Relaxed structures from a DFT study of NH3 adsorbed on Mo(110) precovered with 5.3 Cl per nm²

They can include metastable forms and reference structures, such as a clean host or a free molecule. Learned potentials proposed many of the starting structures, and made any amorphous part.

A slab (Cl6H3Mo64N), relaxed in rev-vdW-DF2 with the first 32 atoms held:
74
Lattice="10.9074 0 0 -3.6358 10.2836 0 0 0 22.5" pbc="T T F"
Mo 0 0 6
Mo 2.727 0 6
Mo 5.454 0 6
Mo 8.181 0 6
Mo -0.909 2.571 6
Mo 1.818 2.571 6
Mo 4.545 2.571 6
Mo 7.272 2.571 6
Mo -1.818 5.142 6
Mo 0.909 5.142 6
Mo 3.636 5.142 6
Mo 6.363 5.142 6
Mo -2.727 7.713 6
Mo 0 7.713 6
Mo 2.727 7.713 6
Mo 5.454 7.713 6
Mo 0.909 1.285 8.226
Mo 3.636 1.285 8.226
Mo 6.363 1.285 8.226
Mo 9.089 1.285 8.226
Mo 0 3.856 8.226
Mo 2.727 3.856 8.226
Mo 5.454 3.856 8.226
Mo 8.181 3.856 8.226
Mo -0.909 6.427 8.226
Mo 1.818 6.427 8.226
Mo 4.545 6.427 8.226
Mo 7.272 6.427 8.226
Mo -1.818 8.998 8.226
Mo 0.909 8.998 8.226
Mo 3.636 8.998 8.226
Mo 6.363 8.998 8.226
Mo 7.28 2.582 10.432
Mo 5.469 7.727 10.445
Mo 8.177 0.006 10.465
Mo -0.907 2.571 10.457
Mo 1.821 2.555 10.465
Mo 4.541 2.568 10.46
Mo -1.809 5.136 10.459
Mo 0.921 5.133 10.48
Mo 3.652 5.137 10.475
Mo 6.368 5.147 10.47
Mo -2.711 7.699 10.488
Mo 0.005 7.706 10.48
Mo 2.717 7.705 10.451
Mo -0.901 10.269 10.482
Mo 1.826 10.273 10.453
Mo 7.266 10.274 10.452
Mo 0.981 1.254 12.632
Mo 3.629 1.324 12.617
Mo 6.329 1.282 12.596
Mo 8.999 1.308 12.618
Mo 8.26 3.815 12.628
Mo -0.032 3.884 12.613
Mo 4.586 6.389 12.617
Mo 1.784 6.469 12.614
Mo 7.156 6.466 12.64
Mo 3.659 8.997 12.591
Mo -1.904 9.083 12.637
Mo 2.786 3.796 12.689
Mo 5.498 3.807 12.664
Mo -0.841 6.325 12.691
Mo 6.449 8.942 12.654
Mo 1.036 8.98 12.692
Cl -0.632 8.161 14.533
Cl 4.934 0.578 14.623
Cl 1.104 2.898 14.586
Cl 8.314 5.449 14.604
Cl 3.09 5.689 14.571
Cl 5.141 9.863 14.555
N 5.591 3.759 14.962
H 6.43 3.263 15.278
H 4.776 3.274 15.351
H 5.623 4.707 15.352

A slab (Cl6H3Mo64N), relaxed in rev-vdW-DF2 with the first 32 atoms held:
74
Lattice="10.9074 0 0 -3.6358 10.2836 0 0 0 22.5" pbc="T T F"
Mo 0 0 6
Mo 2.727 0 6
Mo 5.454 0 6
Mo 8.181 0 6
Mo -0.909 2.571 6
Mo 1.818 2.571 6
Mo 4.545 2.571 6
Mo 7.272 2.571 6
Mo -1.818 5.142 6
Mo 0.909 5.142 6
Mo 3.636 5.142 6
Mo 6.363 5.142 6
Mo -2.727 7.713 6
Mo 0 7.713 6
Mo 2.727 7.713 6
Mo 5.454 7.713 6
Mo 0.909 1.285 8.226
Mo 3.636 1.285 8.226
Mo 6.363 1.285 8.226
Mo 9.089 1.285 8.226
Mo 0 3.856 8.226
Mo 2.727 3.856 8.226
Mo 5.454 3.856 8.226
Mo 8.181 3.856 8.226
Mo -0.909 6.427 8.226
Mo 1.818 6.427 8.226
Mo 4.545 6.427 8.226
Mo 7.272 6.427 8.226
Mo -1.818 8.998 8.226
Mo 0.909 8.998 8.226
Mo 3.636 8.998 8.226
Mo 6.363 8.998 8.226
Mo 5.468 0.007 10.445
Mo 3.658 5.143 10.449
Mo 5.457 7.705 10.446
Mo 8.184 0.015 10.462
Mo -0.901 2.552 10.488
Mo 1.831 2.562 10.469
Mo 4.551 2.567 10.46
Mo 7.268 2.582 10.452
Mo -1.811 5.132 10.461
Mo 0.901 5.134 10.451
Mo 6.372 5.142 10.47
Mo -2.719 7.697 10.483
Mo 0.007 7.702 10.48
Mo 2.723 7.715 10.461
Mo -0.909 10.28 10.477
Mo 7.274 10.274 10.473
Mo 6.402 1.202 12.634
Mo 3.63 1.286 12.624
Mo 2.752 3.803 12.598
Mo 8.265 3.834 12.632
Mo -0.011 3.9 12.616
Mo 1.851 6.428 12.589
Mo 4.625 6.389 12.63
Mo 7.184 6.507 12.638
Mo -1.832 9.019 12.616
Mo 0.911 9.017 12.628
Mo 3.607 8.952 12.583
Mo 6.43 8.976 12.633
Mo 0.996 1.22 12.723
Mo 8.97 1.362 12.652
Mo 5.396 3.879 12.68
Mo -0.817 6.337 12.696
Cl 10.19 0.357 14.558
Cl 1.298 3.117 14.582
Cl 8.314 5.472 14.607
Cl 3.342 7.256 14.579
Cl -0.584 8.136 14.56
Cl 4.953 0.676 14.671
N 5.402 3.894 14.972
H 6.263 4.314 15.338
H 4.614 4.444 15.326
H 5.318 2.942 15.351

A slab (Cl6H3Mo64N), relaxed in rev-vdW-DF2 with the first 32 atoms held:
74
Lattice="10.9074 0 0 -3.6358 10.2836 0 0 0 22.5" pbc="T T F"
Mo 0 0 6
Mo 2.727 0 6
Mo 5.454 0 6
Mo 8.181 0 6
Mo -0.909 2.571 6
Mo 1.818 2.571 6
Mo 4.545 2.571 6
Mo 7.272 2.571 6
Mo -1.818 5.142 6
Mo 0.909 5.142 6
Mo 3.636 5.142 6
Mo 6.363 5.142 6
Mo -2.727 7.713 6
Mo 0 7.713 6
Mo 2.727 7.713 6
Mo 5.454 7.713 6
Mo 0.909 1.285 8.226
Mo 3.636 1.285 8.226
Mo 6.363 1.285 8.226
Mo 9.089 1.285 8.226
Mo 0 3.856 8.226
Mo 2.727 3.856 8.226
Mo 5.454 3.856 8.226
Mo 8.181 3.856 8.226
Mo -0.909 6.427 8.226
Mo 1.818 6.427 8.226
Mo 4.545 6.427 8.226
Mo 7.272 6.427 8.226
Mo -1.818 8.998 8.226
Mo 0.909 8.998 8.226
Mo 3.636 8.998 8.226
Mo 6.363 8.998 8.226
Mo 2.736 0.015 10.448
Mo 5.457 0.009 10.443
Mo 6.359 5.134 10.44
Mo 9.075 5.133 10.441
Mo 5.468 7.711 10.447
Mo -0.902 2.564 10.468
Mo 1.811 2.567 10.453
Mo 4.529 2.579 10.476
Mo 7.273 2.567 10.49
Mo 0.937 5.149 10.469
Mo 3.647 5.14 10.496
Mo -2.726 7.712 10.456
Mo 0.004 7.713 10.459
Mo 2.729 7.697 10.48
Mo 4.552 10.272 10.473
Mo 7.258 10.275 10.451
Mo 3.713 1.205 12.647
Mo 0.934 1.294 12.613
Mo 6.272 1.304 12.607
Mo -0.026 3.844 12.598
Mo 8.122 3.956 12.615
Mo -0.866 6.415 12.572
Mo 4.573 6.427 12.608
Mo 7.318 6.431 12.635
Mo -1.88 8.996 12.584
Mo 0.828 9.009 12.605
Mo 3.707 8.987 12.598
Mo 6.338 9.027 12.64
Mo 9.194 1.244 12.704
Mo 2.648 3.848 12.681
Mo 5.557 3.785 12.738
Mo 1.819 6.424 12.691
Cl 7.446 0.351 14.576
Cl 2.423 2.029 14.6
Cl 9.413 3.131 14.58
Cl 3.216 5.571 14.601
Cl 0.418 7.424 14.568
Cl 7.58 8.11 14.592
N 5.614 3.674 15.031
H 6.395 3.083 15.33
H 4.753 3.275 15.421
H 5.753 4.606 15.436

A slab (Cl6H3Mo64N), relaxed in rev-vdW-DF2 with the first 32 atoms held:
74
Lattice="10.9074 0 0 -3.6358 10.2836 0 0 0 22.5" pbc="T T F"
Mo 0 0 6
Mo 2.727 0 6
Mo 5.454 0 6
Mo 8.181 0 6
Mo -0.909 2.571 6
Mo 1.818 2.571 6
Mo 4.545 2.571 6
Mo 7.272 2.571 6
Mo -1.818 5.142 6
Mo 0.909 5.142 6
Mo 3.636 5.142 6
Mo 6.363 5.142 6
Mo -2.727 7.713 6
Mo 0 7.713 6
Mo 2.727 7.713 6
Mo 5.454 7.713 6
Mo 0.909 1.285 8.226
Mo 3.636 1.285 8.226
Mo 6.363 1.285 8.226
Mo 9.089 1.285 8.226
Mo 0 3.856 8.226
Mo 2.727 3.856 8.226
Mo 5.454 3.856 8.226
Mo 8.181 3.856 8.226
Mo -0.909 6.427 8.226
Mo 1.818 6.427 8.226
Mo 4.545 6.427 8.226
Mo 7.272 6.427 8.226
Mo -1.818 8.998 8.226
Mo 0.909 8.998 8.226
Mo 3.636 8.998 8.226
Mo 6.363 8.998 8.226
Mo 7.274 2.587 10.449
Mo 0.899 5.13 10.446
Mo 5.463 0.002 10.45
Mo 8.171 0.017 10.473
Mo 1.826 2.559 10.466
Mo 4.549 2.567 10.451
Mo 9.995 2.574 10.458
Mo -1.81 5.138 10.468
Mo 3.656 5.144 10.45
Mo 6.372 5.146 10.468
Mo -2.715 7.701 10.485
Mo 0.008 7.703 10.484
Mo 2.715 7.712 10.458
Mo 5.444 7.728 10.478
Mo -0.912 10.271 10.468
Mo 7.262 10.276 10.461
Mo 0.992 1.259 12.621
Mo 3.651 1.289 12.628
Mo 6.328 1.266 12.612
Mo 8.997 1.331 12.633
Mo 2.739 3.8 12.583
Mo 8.262 3.811 12.634
Mo -0.019 3.888 12.63
Mo 1.836 6.424 12.603
Mo 4.619 6.38 12.623
Mo 7.176 6.488 12.642
Mo 0.931 9.009 12.619
Mo -1.903 9.077 12.65
Mo 5.403 3.876 12.682
Mo -0.805 6.338 12.687
Mo 3.592 8.989 12.659
Mo 6.451 8.951 12.65
Cl -0.603 8.172 14.539
Cl 1.257 2.992 14.569
Cl 8.311 5.45 14.608
Cl 3.281 7.091 14.604
Cl 5.224 9.955 14.558
Cl 4.953 0.728 14.704
N 5.368 3.937 14.97
H 6.247 4.312 15.345
H 4.609 4.537 15.309
H 5.228 2.994 15.356
